Relaxed crystal structures

Tl2Cu2SiTe4 (Ibam), relaxed in r2SCAN:
{"group": "Ibam", "cell": {"a": 5.637, "b": 12.432, "c": 14.753}, "sites": [["Si", "4a", 0, 0, 0.25], ["Cu", "8g", 0, 0.2616, 0.25], ["Tl", "8j", 0.262, 0.3769, 0], ["Te", "16k", 0.2354, 0.1202, 0.145]]}

Cs2CuNbTe4 (Fddd), relaxed in r2SCAN:
{"group": "Fddd", "origin": 2, "cell": {"a": 6.113, "b": 15.67, "c": 27.216}, "sites": [["Nb", "8a", 0.125, 0.125, 0.125], ["Cu", "8b", 0.125, 0.125, 0.625], ["Cs", "16g", 0.125, 0.125, 0.4446], ["Te", "32h", 0.8736, 0.2211, 0.1802]]}

Cs3Cu2NbTe4I2 (I-42m), relaxed in r2SCAN:
{"group": "I-42m", "cell": {"a": 7.913, "c": 18.574}, "sites": [["Cs", "2a", 0, 0, 0], ["Cs", "4d", 0, 0.5, 0.25], ["Cu", "4e", 0, 0, 0.3482], ["Nb", "2b", 0, 0, 0.5], ["Te", "8i", 0.1906, 0.1906, 0.4161], ["I", "4e", 0, 0, 0.2129]]}

Cs2CuSbSe4 (Fddd), relaxed in r2SCAN:
{"group": "Fddd", "origin": 2, "cell": {"a": 6.238, "b": 14.281, "c": 25.786}, "sites": [["Sb", "8a", 0.125, 0.125, 0.125], ["Cu", "8b", 0.125, 0.125, 0.625], ["Cs", "16g", 0.125, 0.125, 0.446], ["Se", "32h", 0.8781, 0.2234, 0.1776]]}

Cs2CuSbSe4 (Fddd), relaxed in r2SCAN:
{"group": "Fddd", "origin": 2, "cell": {"a": 6.264, "b": 14.394, "c": 24.933}, "sites": [["Cs", "16g", 0.125, 0.125, 0.4424], ["Cu", "8a", 0.125, 0.125, 0.125], ["Sb", "8b", 0.125, 0.125, 0.625], ["Se", "32h", 0.1218, 0.2809, 0.9317]]}

Cs2CuNbTe4 (Pbcm), relaxed in r2SCAN:
{"group": "Pbcm", "cell": {"a": 14.633, "b": 9.903, "c": 8.853}, "sites": [["Cu", "4c", 0.2499, 0.25, 0], ["Nb", "4d", 0.2444, 0.4682, 0.25], ["Te", "4d", 0.3512, 0.2496, 0.25], ["Te", "4d", 0.3315, 0.6953, 0.25], ["Te", "8e", 0.1444, 0.4614, 0.0042], ["Cs", "4b", 0.5, 0, 0], ["Cs", "4d", -0.034, 0.2584, 0.25]]}

Cs2CuNbTe4 (Pca21), relaxed in r2SCAN:
{"group": "Pca2_1", "cell": {"a": 11.387, "b": 13.757, "c": 8.432}, "sites": [["Cs", "4a", 0.9344, 0.4301, 0.031], ["Cs", "4a", 0.8121, 0.1001, 0.2995], ["Cu", "4a", 0.2244, 0.2474, -0.0333], ["Nb", "4a", 0.4317, 0.2384, 0.1797], ["Te", "4a", 0.377, 0.106, -0.0276], ["Te", "4a", 0.4747, 0.1566, 0.4553], ["Te", "4a", 0.62, 0.3298, 0.0819], ["Te", "4a", 0.2505, 0.3586, 0.2154]]}

Cs2CuVTe4 (Pca21), relaxed in r2SCAN:
{"group": "Pca2_1", "cell": {"a": 11.126, "b": 13.645, "c": 8.394}, "sites": [["Cs", "4a", 0.9351, 0.4317, 0.031], ["Cs", "4a", 0.8094, 0.0997, 0.3069], ["Cu", "4a", 0.2263, 0.248, -0.0261], ["V", "4a", 0.4309, 0.2381, 0.1907], ["Te", "4a", 0.3811, 0.1084, -0.006], ["Te", "4a", 0.4758, 0.1586, 0.4543], ["Te", "4a", 0.6149, 0.3248, 0.0945], ["Te", "4a", 0.2553, 0.3576, 0.2223]]}

Rb2CuNbTe4 (Pca21), relaxed in r2SCAN:
{"group": "Pca2_1", "cell": {"a": 10.992, "b": 13.338, "c": 8.41}, "sites": [["Rb", "4a", 0.9352, 0.4395, 0.031], ["Rb", "4a", 0.8179, 0.1026, 0.3348], ["Cu", "4a", 0.2221, 0.2528, 0.0005], ["Nb", "4a", 0.4364, 0.2408, 0.2113], ["Te", "4a", 0.3727, 0.1018, 0.0104], ["Te", "4a", 0.4865, 0.1636, 0.4908], ["Te", "4a", 0.6307, 0.3315, 0.1053], ["Te", "4a", 0.2505, 0.3673, 0.2485]]}

Cs2CuNbTe4 (C2), relaxed in r2SCAN:
{"group": "C2", "cell": {"a": 8.391, "b": 13.627, "c": 6.132, "beta": 111.46}, "sites": [["Nb", "2a", 0, 0, 0], ["Cu", "2b", 0, 0.002, 0.5], ["Cs", "2a", 0, 0.3594, 0], ["Cs", "2b", 0, 0.6392, 0.5], ["Te", "4c", 0.1929, 0.1111, 0.8474], ["Te", "4c", 0.8078, 0.8907, 0.6504]]}

Cs2CuVTe3S (Pca21), relaxed in r2SCAN:
{"group": "Pca2_1", "cell": {"a": 10.775, "b": 13.232, "c": 8.58}, "sites": [["Cs", "4a", 0.9334, 0.4462, 0.031], ["Cs", "4a", 0.8104, 0.113, 0.3489], ["Cu", "4a", 0.2291, 0.2541, 0.0128], ["V", "4a", 0.4364, 0.2425, 0.2314], ["Te", "4a", 0.3813, 0.1058, 0.0442], ["Te", "4a", 0.4792, 0.1626, 0.4926], ["S", "4a", 0.5975, 0.3191, 0.1533], ["Te", "4a", 0.2499, 0.3637, 0.2621]]}

Cs2CuVTe3S (P-1), relaxed in r2SCAN:
{"group": "P-1", "cell": {"a": 5.864, "b": 8.291, "c": 14.89, "alpha": 118.69, "beta": 95.98, "gamma": 68.46}, "sites": [["Cu", "2i", 0.9501, -0.0368, 0.2565], ["V", "2i", 0.4364, -0.0377, 0.256], ["S", "2i", 0.2804, 0.8695, 0.3393], ["Te", "2i", 0.1239, 0.0674, 0.1477], ["Te", "2i", 0.5673, 0.2467, 0.3786], ["Te", "2i", 0.8008, 0.6777, 0.1384], ["Cs", "2i", 0.4718, 0.3474, 0.119], ["Cs", "2i", 0.8968, 0.6851, 0.4143]]}

Cs2CuVTe3S (Pbcm), relaxed in r2SCAN:
{"group": "Pbcm", "cell": {"a": 13.353, "b": 11.038, "c": 7.956}, "sites": [["Cs", "4d", 0.0593, 0.2491, 0.25], ["Cs", "4d", 0.3933, 0.0422, 0.25], ["Cu", "4c", 0.7447, 0.25, 0], ["V", "4d", 0.2525, 0.5652, 0.25], ["Te", "4d", 0.3562, 0.379, 0.25], ["Te", "8e", 0.1417, 0.5572, 0.5057], ["S", "4d", 0.3435, 0.7276, 0.25]]}

Cs2CuVTe3S (P-1), relaxed in r2SCAN:
{"group": "P-1", "cell": {"a": 11.731, "b": 8.151, "c": 14.513, "alpha": 114.23, "beta": 90.47, "gamma": 69.14}, "sites": [["V", "2i", 0.2217, -0.0051, 0.2495], ["V", "2i", 0.7328, -0.0003, 0.2487], ["Cu", "2i", 0.478, -0.0052, 0.2483], ["Cu", "2i", 0.988, 0.0012, 0.2507], ["S", "2i", 0.1407, 0.8889, 0.3351], ["S", "2i", 0.0888, 0.1029, 0.1639], ["Te", "2i", 0.2799, 0.268, 0.3719], ["Te", "2i", 0.4119, 0.7197, 0.1292], ["Te", "2i", 0.6437, 0.8748, 0.3494], ["Te", "2i", 0.5796, 0.1146, 0.1452], ["Te", "2i", 0.7867, 0.2777, 0.3687], ["Te", "2i", 0.9227, 0.7275, 0.1275], ["Cs", "2i", 0.2528, 0.3538, 0.1125], ["Cs", "2i", 0.8021, 0.3183, 0.0915], ["Cs", "2i", 0.4326, 0.6473, 0.3924], ["Cs", "2i", 0.96, 0.6915, 0.4167]]}
